Relaxed surfaces of Nb6Si5 (Ibam)

Miller indices refer to the conventional cell with roughly a = 7.9 Å, b = 16.8 Å, c = 5.2 Å. A slab's termination, or an adsorbate's site, needn't be the most stable one. Unless it was free, the lattice is the bulk crystal's, which may come from another functional.

A (132) slab (60 Nb and 50 Si atoms), relaxed in r2SCAN:
110
Lattice="9.6381 0 0 -4.5171 15.8796 0 0 0 25.7905" pbc="T T F"
Nb 2.581 15.821 7.687
Si 5.728 4.43 7.799
Si -0.401 6.535 7.844
Nb 6.768 6.831 8.091
Nb -0.421 14.993 8.125
Si 1.539 13.388 8.173
Si 2.96 1.495 8.277
Si 8.765 1.715 8.39
Nb 3.333 4.059 8.435
Nb 4.309 9.123 8.387
Si -2.612 9.75 8.413
Si 1.689 9.665 8.388
Nb 5.896 12.037 8.45
Si 3.995 13.84 8.366
Nb 1.958 7.114 8.502
Nb 8.052 4.267 8.735
Nb -0.407 11.534 8.667
Nb -3.631 15.538 8.755
Si 0.878 4.754 8.915
Nb 5.86 1.995 8.98
Si 4.361 6.496 9.044
Nb 2.967 11.636 9.417
Nb -0.52 8.717 9.588
Si -1.989 13.507 9.634
Si 1.387 15.427 9.982
Nb 1.065 2.361 10.147
Si -1.659 6.428 10.361
Nb 6.037 8.091 10.379
Nb 3.443 0.081 10.462
Nb 8.304 0.122 10.515
Si 4.976 10.534 10.55
Nb 5.837 4.73 10.578
Si 7.935 2.669 10.709
Si 3.73 2.798 10.688
Nb 2.682 5.209 10.747
Si 0.941 10.599 10.72
Nb 5.25 13.193 10.707
Nb 2.872 8.63 10.761
Nb 0.331 13.19 10.806
Si 0.723 6.958 10.885
Nb -1.99 11.05 11.05
Si 2.745 13.731 11.236
Si -3.481 15.674 11.478
Nb -0.373 4.7 11.633
Nb 5.767 1.795 11.909
Si 4.38 6.696 12.074
Si -1.794 8.602 12.205
Nb 2.954 11.346 12.476
Nb 2.778 1.262 12.736
Nb 5.359 9.166 12.731
Si 0.183 15.392 12.67
Si 1.66 3.617 12.778
Nb 0.559 9.127 12.8
Nb -1.946 13.698 12.782
Si 7.185 3.771 12.893
Si 0.113 11.697 12.897
Nb -0.393 1.769 13.009
Nb 6.74 6.341 12.99
Si 5.639 11.851 13.013
Si 7.115 0.076 13.121
Nb 1.94 6.302 13.059
Nb 4.521 14.206 13.054
Nb 4.345 4.121 13.314
Si -0.545 6.866 13.585
Si 2.918 8.772 13.717
Nb 1.532 13.673 13.882
Nb -1.966 10.768 14.158
Si -3.376 15.673 14.313
Si 4.554 1.736 14.555
Nb -0.349 4.418 14.74
Si 6.576 8.51 14.905
Nb 6.968 2.278 14.985
Nb 4.427 6.838 15.029
Nb 4.617 10.259 15.043
Nb 2.049 2.275 15.084
Si 6.357 4.869 15.071
Si 3.569 12.669 15.102
Si -0.636 12.799 15.081
Si 2.323 4.934 15.241
Nb 1.462 10.738 15.213
Nb -1.005 15.346 15.276
Nb 3.856 15.387 15.328
Nb 1.262 7.376 15.411
Si -0.681 9.039 15.429
Nb -3.404 13.106 15.643
Si 5.912 0.041 15.809
Si -0.35 1.96 16.156
Nb -1.819 6.751 16.202
Nb 4.332 3.831 16.374
Si 2.938 8.971 16.746
Nb 1.439 13.473 16.81
Si 6.421 10.713 16.876
Nb -3.226 15.81 17.035
Nb 7.706 3.934 17.123
Nb -0.754 11.201 17.055
Nb 1.403 3.43 17.341
Nb 5.341 8.354 17.289
Si 3.304 1.628 17.425
Si 0.273 5.718 17.377
Si 5.609 5.803 17.402
Nb 2.99 6.345 17.404
Nb 3.966 11.409 17.355
Si -1.466 13.752 17.401
Si 4.339 13.973 17.514
Si 5.76 2.08 17.617
Nb 7.719 0.475 17.666
Nb 0.531 8.636 17.699
Si -1.938 8.933 17.947
Si 1.571 11.038 17.991
Nb 0.201 15.526 18.104

A (321) slab (60 Nb and 50 Si atoms), relaxed in r2SCAN:
110
Lattice="9.6381 0 0 -2.1779 15.8134 0 0 0 25.5277" pbc="T T F"
Nb 6.816 7.413 7.506
Si 1.3 3.137 7.648
Si 6.433 3.525 7.621
Si 5.19 9.44 7.786
Si 6.414 12.48 7.917
Nb 3.889 7.146 8.016
Nb 2.646 14.733 7.988
Nb -1.888 14.823 8.079
Nb 3.816 3.706 8.34
Nb 0.462 7.971 8.322
Si 0.438 10.685 8.304
Si 3.92 12.617 8.32
Si 5.257 15.414 8.298
Nb 8.571 2.21 8.478
Si 1.81 5.546 8.481
Nb 7.597 9.857 8.508
Si 0.388 13.832 8.525
Nb 8.416 5.212 8.607
Nb 2.84 9.952 8.596
Nb 2.451 0.899 8.802
Si 5.724 5.573 8.868
Nb 5.514 1.232 8.971
Nb -1.314 12.129 9.595
Si 7.907 7.665 9.812
Si 2.516 7.81 10.008
Nb 5.241 11.33 10.045
Si 6.471 13.948 10.114
Si 0.25 0.858 10.172
Nb 1.868 12.322 10.188
Nb 6.256 3.394 10.256
Nb 1.522 3.471 10.256
Nb 5.241 8.233 10.308
Si 1.752 15.288 10.462
Si 7.504 1.17 10.67
Si 3.86 2.44 10.662
Si 8.755 3.85 10.748
Nb 0.39 6.43 10.727
Nb 0.343 9.536 10.733
Nb 4.118 14.424 10.666
Nb 3.791 5.409 10.858
Nb -0.73 14.398 10.85
Si 3.194 10.027 11.117
Si 7.259 10.157 11.159
Nb 6.949 5.653 11.33
Nb 2.192 0.803 11.959
Si -0.268 12.089 11.996
Si 3.888 12.277 12.188
Nb 6.622 15.768 12.434
Nb 5.4 1.019 12.451
Si 0.42 2.626 12.468
Si 1.673 5.259 12.512
Nb 2.901 7.875 12.539
Nb 7.684 7.89 12.457
Nb 6.665 12.695 12.558
Si 5.313 3.963 12.698
Si 5.265 6.978 12.83
Nb 7.676 3.066 12.989
Si -0.733 5.682 13.016
Nb 1.735 14.06 12.97
Nb 2.893 3.051 13.071
Si 0.519 8.315 13.059
Nb 5.178 9.922 13.076
Nb 1.777 10.986 13.093
Si 4.511 14.477 13.34
Si -0.97 14.665 13.532
Nb -1.252 10.138 13.568
Nb 3.629 5.287 14.197
Si 3.318 0.784 14.369
Si 7.384 0.913 14.41
Nb 6.787 5.532 14.669
Nb -0.509 12.357 14.677
Nb 0.596 1.405 14.795
Nb 0.55 4.511 14.801
Si 1.823 7.091 14.78
Si 6.718 8.501 14.865
Si 3.074 9.771 14.858
Nb 4.282 12.331 14.862
Si 6.647 11.466 15.066
Nb 5.336 2.708 15.22
Nb -0.583 7.47 15.271
Nb 4.321 7.547 15.272
Nb 6.531 14.432 15.34
Si 0.689 10.083 15.356
Si 1.929 12.806 15.414
Si 8.061 3.131 15.52
Nb 3.159 15.424 15.483
Si 2.671 3.276 15.716
Nb 0.075 14.625 15.933
Nb 5.063 9.709 16.557
Si 4.853 5.368 16.66
Nb 8.127 10.042 16.726
Nb 7.738 0.989 16.932
Nb 2.162 5.729 16.921
Nb 2.98 1.084 17.02
Si 8.768 5.395 17.047
Nb 2.007 8.731 17.049
Si -1.626 12.923 17.003
Si 0.502 0.256 17.224
Nb 0.477 2.97 17.206
Nb 6.762 7.234 17.187
Si 3.142 11.34 17.23
Si 4.48 14.138 17.207
Nb 0.649 11.931 17.449
Nb 6.689 3.795 17.511
Nb 5.754 12.021 17.54
Si 1.985 14.274 17.611
Si 5.387 1.501 17.742
Si 4.144 7.416 17.906
Si -0.36 7.804 17.88
Nb 3.761 3.528 18.021

A (021) slab (60 Nb and 50 Si atoms), relaxed in r2SCAN:
110
Lattice="7.9278 0 0 0 19.7404 0 0 0 25.1813" pbc="T T F"
Nb 4.295 0.696 7.59
Si 2.545 2.594 7.57
Si 7.046 7.968 7.585
Nb 7.597 10.566 7.59
Si 1.419 12.464 7.57
Si 4.846 17.838 7.585
Nb 1.773 7.828 7.934
Nb 2.191 17.699 7.934
Si 3.968 6.549 8.21
Si 7.924 16.42 8.21
Nb 0.034 2.486 8.504
Nb 4.819 3.819 8.455
Nb 3.93 12.357 8.504
Nb 7.073 13.689 8.455
Si 1.679 0.394 8.594
Si 7.298 4.928 8.576
Nb 4.861 9.089 8.555
Si 2.284 10.264 8.594
Si 4.594 14.799 8.576
Nb 7.031 18.959 8.555
Nb 2.05 4.811 8.83
Nb 1.914 14.681 8.83
Si 5.647 1.391 9.536
Si 6.244 11.262 9.536
Nb 0.001 9.189 9.782
Nb 3.963 19.059 9.782
Si 0.626 6.569 9.912
Nb 5.971 6.67 9.863
Si 3.338 16.439 9.912
Nb 5.921 16.541 9.863
Nb 3.071 2.322 10.264
Nb 0.893 12.192 10.264
Si 3.957 5.199 10.51
Nb 2.958 7.795 10.528
Si 0.007 15.069 10.51
Nb 1.006 17.665 10.528
Nb 0.046 0.996 10.785
Si 0.665 3.505 10.831
Nb 3.918 10.866 10.785
Si 3.299 13.375 10.831
Nb 5.968 3.508 10.949
Nb 5.924 13.378 10.949
Si 5.571 8.832 11.176
Si 6.321 18.702 11.176
Si 1.587 9.861 11.789
Si 2.377 19.731 11.789
Nb 1.936 5.279 12.075
Si 7.264 5.292 12.127
Nb 7.923 7.791 12.081
Nb 2.027 15.15 12.075
Si 4.627 15.163 12.127
Nb 3.968 17.662 12.081
Nb 4.928 1.006 12.407
Nb 6.964 10.876 12.407
Si 3.966 3.719 12.591
Si 7.926 13.589 12.591
Nb 4.928 6.431 12.775
Nb 6.964 16.302 12.775
Si 7.264 2.145 13.055
Nb 1.936 2.158 13.106
Nb 3.968 9.516 13.1
Nb 2.027 12.028 13.106
Si 4.627 12.015 13.055
Nb 7.923 19.386 13.1
Si 2.377 7.446 13.393
Si 1.587 17.316 13.393
Si 6.321 8.476 14.005
Si 5.571 18.346 14.005
Nb 5.968 3.929 14.232
Nb 5.924 13.8 14.232
Si 0.665 3.932 14.35
Nb 0.046 6.441 14.396
Si 3.299 13.802 14.35
Nb 3.918 16.311 14.396
Si 3.957 2.238 14.671
Nb 1.006 9.512 14.653
Si 0.007 12.108 14.671
Nb 2.958 19.382 14.653
Nb 3.071 5.115 14.917
Nb 0.893 14.985 14.917
Nb 5.971 0.767 15.318
Si 0.626 0.868 15.27
Nb 5.921 10.637 15.318
Si 3.338 10.738 15.27
Nb 3.963 8.118 15.399
Nb 0.001 17.988 15.399
Si 5.647 6.046 15.645
Si 6.244 15.916 15.645
Nb 2.05 2.626 16.351
Nb 1.914 12.496 16.351
Si 7.298 2.509 16.605
Si 1.679 7.043 16.588
Nb 7.031 8.219 16.626
Si 4.594 12.379 16.605
Si 2.284 16.913 16.588
Nb 4.861 18.089 16.626
Nb 4.819 3.618 16.726
Nb 0.034 4.951 16.677
Nb 7.073 13.489 16.726
Nb 3.93 14.821 16.677
Si 3.968 0.888 16.972
Si 7.924 10.758 16.972
Nb 2.191 9.479 17.247
Nb 1.773 19.349 17.247
Si 2.545 4.843 17.612
Nb 4.295 6.741 17.591
Si 4.846 9.339 17.596
Si 1.419 14.713 17.612
Nb 7.597 16.611 17.591
Si 7.046 19.209 17.596

A (161) slab (60 Nb and 50 Si atoms), relaxed in r2SCAN:
110
Lattice="9.4782 0 0 3.8023 15.5032 0 0 0 26.3585" pbc="T T F"
Si 10.262 5.746 7.413
Nb 9.012 2 7.589
Si 11.472 8.89 7.895
Si 6.703 7.441 8.098
Si 4.677 0.252 8.237
Nb 7.731 4.957 8.226
Nb 2.996 4.7 8.304
Nb 5.11 12.842 8.276
Nb 5.394 2.848 8.375
Si 4.541 15.367 8.41
Si 7.652 12.371 8.519
Si 11.799 12.937 8.52
Nb 7.418 0.15 8.65
Nb 9.83 10.772 8.709
Nb 9.139 7.764 8.801
Nb 4.263 7.884 8.783
Nb 2.577 1.891 8.927
Si 10.076 3.768 8.866
Si 5.352 5.527 9.108
Nb 6.788 9.852 9.202
Nb 3.583 10.789 9.214
Si 1.947 6.677 9.4
Si 7.609 2.529 9.624
Nb 9.646 13.801 9.739
Nb 6.55 14.476 10.013
Si 8.867 5.377 10.347
Si 4.001 3.72 10.446
Nb 11.588 9.081 10.542
Nb 9.712 1.238 10.57
Nb 4.978 1.256 10.599
Si 5.589 11.88 10.6
Nb 6.916 7.208 10.847
Si 8.897 9.318 10.825
Si 11.122 11.675 10.801
Nb 3.57 13.746 10.859
Si 4.793 9.039 10.971
Nb 8.374 11.901 11.038
Si 7.227 0.017 11.237
Nb 1.578 4.193 11.172
Nb 6.438 4.201 11.153
Nb 3.884 6.319 11.367
Si 2.602 1.826 11.571
Nb 10.204 7.158 11.703
Si 8.613 2.973 11.928
Si 8.411 14.317 12.031
Nb 6.858 10.119 12.228
Nb 3.649 10.992 12.544
Si 4.992 15.475 12.622
Si 6.074 1.745 12.737
Nb 10.63 13.117 12.809
Nb 5.953 13.067 12.861
Nb 8.773 5.364 12.954
Si 2.759 8.23 12.968
Nb 4.111 3.586 13.139
Si 6.048 5.71 13.172
Si 8.169 7.92 13.187
Nb 10.107 10.044 13.219
Si 1.98 5.399 13.391
Nb 5.444 8.266 13.405
Nb 3.587 0.513 13.55
Nb 8.264 0.563 13.497
Si 8.144 11.885 13.622
Si 3.549 13.658 13.736
Nb 1.09 2.638 13.814
Nb 7.359 3.511 14.131
Si 9.608 14.816 14.328
Si 5.604 10.657 14.43
Nb 4.013 6.472 14.655
Si 11.616 11.804 14.788
Nb 10.333 7.31 14.991
Si 6.99 13.613 15.121
Nb 3.161 9.437 15.186
Nb 7.779 9.429 15.206
Nb 5.843 1.729 15.32
Si 9.424 4.591 15.388
Si 5.32 4.312 15.534
Nb 7.302 6.422 15.511
Nb 4.971 15.387 15.5
Si 3.096 1.955 15.558
Si 8.628 1.749 15.758
Nb 2.629 4.549 15.817
Nb 4.505 12.391 15.789
Nb 9.239 12.374 15.76
Si 10.216 9.909 15.912
Si 5.35 8.252 16.011
Nb 11.469 14.657 16.345
Nb 8.373 15.332 16.62
Si 6.609 11.1 16.735
Si 2.792 6.953 16.959
Nb 1.156 2.84 17.144
Nb 7.43 3.778 17.156
Si 8.865 8.103 17.251
Nb 11.64 11.739 17.432
Si 4.141 9.862 17.492
Nb 4.387 2.857 17.649
Nb 9.954 5.745 17.576
Nb 5.078 5.866 17.558
Nb 6.8 13.479 17.709
Si 2.419 0.692 17.839
Si 6.565 1.259 17.839
Si 4 13.766 17.949
Nb 8.823 10.781 17.983
Nb 9.107 0.788 18.082
Nb 6.486 8.672 18.132
Nb 11.221 8.929 18.055
Si 9.54 13.378 18.122
Si 7.514 6.189 18.261
Si 2.745 4.739 18.464
Nb 5.205 11.63 18.77
Si 3.955 7.883 18.945

A (111) slab (60 Nb and 50 Si atoms), relaxed in r2SCAN:
110
Lattice="9.4782 0 0 2.8471 17.3384 0 0 0 25.386" pbc="T T F"
Si 0.917 0.306 7.535
Si 10.383 13.743 7.72
Nb 2.081 2.756 7.904
Si 6.885 1.335 7.972
Nb 10.983 16.356 7.997
Nb 6.114 16.64 7.95
Nb 1.994 5.972 8.215
Nb 8.041 14.395 8.232
Si 9.458 4.365 8.324
Si 3.579 8.262 8.42
Si 5.466 14.219 8.465
Nb 6.711 3.787 8.636
Si 2.413 10.518 8.684
Nb 3.112 12.976 8.7
Si 4.05 4.296 8.846
Nb 6.834 11.701 8.868
Si 8.512 16.844 8.93
Nb 8.414 6.777 9.006
Nb 9.232 1.898 9.244
Si 8.323 9.493 9.229
Nb 4.572 1.788 9.33
Nb 9.756 11.864 9.621
Si 2.172 0.801 9.654
Nb 10.729 8.497 9.735
Si 4.629 10.717 9.675
Nb 3.619 15.773 9.693
Nb 5.967 8.516 9.82
Si 6.164 5.967 10.16
Nb 9.804 14.98 10.192
Nb 3.485 6.407 10.281
Nb 2.046 3.496 10.509
Si 11.022 17.307 10.507
Si 6.988 2.194 10.636
Si 10.36 6.088 10.66
Si 7.718 13.491 10.671
Nb 6.512 16.02 10.69
Nb 8.233 4.453 10.772
Nb 4.968 13.078 10.802
Si 3.738 8.856 11.135
Si 2.316 13.567 11.067
Nb 7.379 11.043 11.404
Nb 2.693 11.086 11.407
Nb 5.017 3.846 11.567
Nb 8.23 7.577 11.628
Si 9.759 9.998 11.633
Si 3.567 1.365 11.684
Nb 5.967 0.295 11.882
Nb 1.197 0.342 11.983
Si 9.527 2.553 12.025
Nb 4.983 6.94 12.399
Si 4.36 15.159 12.372
Nb 11.161 15.63 12.463
Si 6.233 9.17 12.564
Nb 9.623 12.716 12.648
Si 2.906 5.364 12.691
Nb 1.766 7.889 12.738
Si 8.483 15.241 12.695
Si 5.155 11.435 12.822
Nb 9.705 4.975 12.923
Si 7.029 5.446 13.014
Nb 6.405 13.665 12.987
Si 8.492 0.714 13.361
Nb 7.344 2.925 13.403
Nb 2.575 2.971 13.504
Si 4.974 1.901 13.702
Si 11.108 10.607 13.753
Nb 3.159 13.028 13.757
Nb 6.371 16.759 13.819
Nb 8.696 9.519 13.979
Nb 4.009 9.562 13.982
Si 9.073 7.038 14.319
Si 7.65 11.749 14.251
Nb 6.421 7.527 14.584
Nb 3.156 16.152 14.614
Si 1.553 1.072 14.75
Nb 4.877 4.585 14.696
Si 3.67 7.114 14.715
Si 10.506 14.517 14.726
Si 9.845 3.299 14.879
Nb 9.342 17.109 14.877
Nb 7.903 14.198 15.105
Nb 1.585 5.625 15.194
Si 5.224 14.638 15.226
Nb 5.421 12.089 15.566
Si 6.37 2.465 15.732
Nb 7.77 4.832 15.693
Si 6.759 9.888 15.711
Nb 10.137 12.108 15.651
Nb 1.632 8.741 15.765
Nb 8.787 1.368 16.142
Nb 3.969 1.479 16.056
Si 3.066 11.112 16.157
Nb 2.974 13.828 16.38
Si 2.876 3.761 16.456
Nb 4.555 8.904 16.518
Si 7.339 16.309 16.54
Nb 8.277 7.629 16.686
Si 8.976 10.087 16.702
Nb 4.678 16.818 16.75
Si 5.923 6.386 16.921
Si 7.809 12.343 16.966
Si 11.409 16.24 17.062
Nb 3.347 6.21 17.154
Nb 9.394 14.633 17.171
Si 1.657 1.931 17.414
Nb 5.275 3.965 17.436
Nb 9.884 4.249 17.389
Nb 6.461 0.51 17.482
Si 10.484 6.862 17.666
Si 7.625 2.961 17.851

A (231) slab (48 Nb and 40 Si atoms), relaxed in r2SCAN:
88
Lattice="9.6381 0 0 0.4606 13.0606 0 0 0 26.0164" pbc="T T F"
Si 2.468 0.851 7.723
Nb 1.991 3.558 8.105
Nb 7.905 11.896 8.158
Si 6.809 9.537 8.254
Si 2.159 9.596 8.309
Si 7.337 1.43 8.4
Nb 9.28 5.6 8.372
Nb 9.315 8.666 8.367
Nb 0.133 0.475 8.5
Nb 4.838 0.952 8.511
Si 4.511 3.644 8.664
Si 6.959 4.604 8.873
Nb 2.025 6.946 9.234
Si 4.572 6.551 9.255
Si 10.02 11.094 9.362
Nb 7.012 7.26 9.495
Si 5.784 11.564 9.508
Nb 4.442 9.289 9.575
Nb 9.07 2.819 9.667
Nb 3.008 12.084 9.787
Nb 2.635 2.167 10.159
Si 1.15 4.665 10.308
Si 9.354 7.214 10.533
Nb 6.005 2.757 10.569
Nb 1.396 9.143 10.802
Nb 7.914 9.841 10.8
Nb 7.882 13.017 10.755
Si 4.68 0.514 11.013
Si 0.464 0.781 11.03
Nb 3.515 4.881 11.07
Nb 8.327 4.827 11.166
Si 5.861 5.608 11.165
Si 3.371 7.659 11.41
Si 5.682 8.544 11.652
Si 3.166 10.607 12.019
Nb 0.678 11.316 12.094
Si 8.05 2.367 12.191
Nb 5.544 11.316 12.158
Si 4 2.645 12.384
Nb 2.543 0.378 12.546
Nb 7.604 6.955 12.527
Nb 1.067 3.158 12.596
Nb 1.217 6.364 12.615
Si 9.362 8.868 12.896
Si 7.892 11.525 13.12
Nb 5.938 0.968 13.401
Nb 6.088 4.174 13.42
Nb 9.19 0.378 13.49
Nb 4.613 6.954 13.471
Si 3.156 4.688 13.633
Si 8.744 4.965 13.826
Nb 2.073 9.077 13.858
Nb 6.938 9.077 13.922
Si 4.451 9.786 13.997
Si 1.934 11.849 14.364
Si 4.245 12.734 14.606
Si 1.295 1.725 14.851
Nb 3.64 2.452 14.946
Nb 8.467 2.505 14.851
Si 6.692 6.551 14.987
Si 2.475 6.818 15.004
Nb 9.34 10.552 15.217
Nb 6.22 11.25 15.214
Nb 9.372 7.376 15.261
Nb 1.15 4.576 15.448
Si 7.44 0.118 15.484
Si 6.006 2.668 15.709
Nb 4.521 5.165 15.858
Nb 4.608 8.31 16.229
Nb 7.723 4.514 16.349
Nb 3.175 11.104 16.442
Nb 0.144 0.072 16.522
Si 1.832 8.83 16.508
Si 7.235 9.299 16.654
Nb 5.13 0.387 16.782
Si 2.584 0.782 16.762
Si 0.196 2.728 17.144
Si 2.644 3.689 17.353
Nb 2.317 6.38 17.505
Nb 7.022 6.857 17.517
Nb 7.513 1.732 17.645
Si 9.457 5.903 17.617
Nb 7.939 11.728 17.65
Si 5.457 10.797 17.708
Si 0.807 10.857 17.762
Nb 5.164 3.775 17.911
Nb 9.349 8.497 17.858
Si 4.687 6.482 18.294
